Relaxed crystal structures

Nb2MoO8 (Cm), relaxed in r2SCAN:
{"group": "Cm", "cell": {"a": 3.856, "b": 20.307, "c": 3.95, "beta": 89.8}, "sites": [["Mo", "2a", 0.035, 0, 0.063], ["Nb", "4b", -0.0592, 0.1837, 0.0326], ["O", "2a", 0.4809, 0, 0.0053], ["O", "2a", -0.0048, 0, 0.4967], ["O", "4b", -0.0457, 0.0907, -0.0162], ["O", "4b", -0.0621, 0.1848, 0.4862], ["O", "4b", -0.0593, 0.2911, -0.0116]]}

BiNbO5 (Cc), relaxed in r2SCAN:
{"group": "Cc", "cell": {"a": 13.303, "b": 4.956, "c": 5.597, "beta": 103.79}, "sites": [["Nb", "4a", 0.14, 0.2439, 0.25], ["Bi", "4a", 0.8614, 0.7422, 0.719], ["O", "4a", 0.011, 0.1024, 0.2375], ["O", "4a", 0.1213, 0.4537, 0.9747], ["O", "4a", 0.9116, 0.5975, 0.0647], ["O", "4a", 0.3013, 0.4098, 0.3668], ["O", "4a", 0.7069, 0.5615, 0.6101]]}

Li2BiNbO6 (R3), relaxed in r2SCAN:
{"group": "R3", "cell": {"a": 5.214, "c": 14.02}, "sites": [["Li", "3a", 0, 0, 0.282], ["Li", "3a", 0, 0, 0.7901], ["Nb", "3a", 0, 0, 0.0017], ["Bi", "3a", 0, 0, 0.5013], ["O", "9b", 0.033, 0.337, 0.0693], ["O", "9b", 0.6373, 0.9604, 0.5725]]}

Li2BiNbO6 (R3), relaxed in r2SCANh:
{"group": "R3", "cell": {"a": 5.194, "c": 13.964}, "sites": [["Li", "3a", 0, 0, 0.282], ["Li", "3a", 0, 0, 0.7901], ["Nb", "3a", 0, 0, 0.0022], ["Bi", "3a", 0, 0, 0.5017], ["O", "9b", 0.0344, 0.3373, 0.0703], ["O", "9b", 0.6388, 0.9599, 0.5732]]}

Na2BiNbO6 (R-3), relaxed in r2SCAN:
{"group": "R-3", "cell": {"a": 5.456, "c": 31.488}, "sites": [["Na", "6c", 0, 0, 0.0729], ["Na", "6c", 0, 0, 0.5682], ["Nb", "6c", 0, 0, 0.176], ["Bi", "6c", 0, 0, 0.6718], ["O", "18f", -0.0179, 0.6171, 0.9619], ["O", "18f", 0.9921, 0.6004, 0.4647]]}

Li4BiNb3O12 (R3), relaxed in r2SCAN:
{"group": "R3", "cell": {"a": 5.175, "c": 27.87}, "sites": [["Li", "3a", 0, 0, 0.141], ["Li", "3a", 0, 0, 0.394], ["Li", "3a", 0, 0, 0.645], ["Li", "3a", 0, 0, 0.8978], ["Nb", "3a", 0, 0, 0.0038], ["Bi", "3a", 0, 0, 0.2526], ["Nb", "3a", 0, 0, 0.5018], ["Nb", "3a", 0, 0, 0.7526], ["O", "9b", 0.9552, 0.658, 0.0367], ["O", "9b", 0.9642, 0.6601, 0.5341], ["O", "9b", 0.3658, 0.0367, 0.2865], ["O", "9b", 0.3432, 0.0491, 0.7856]]}
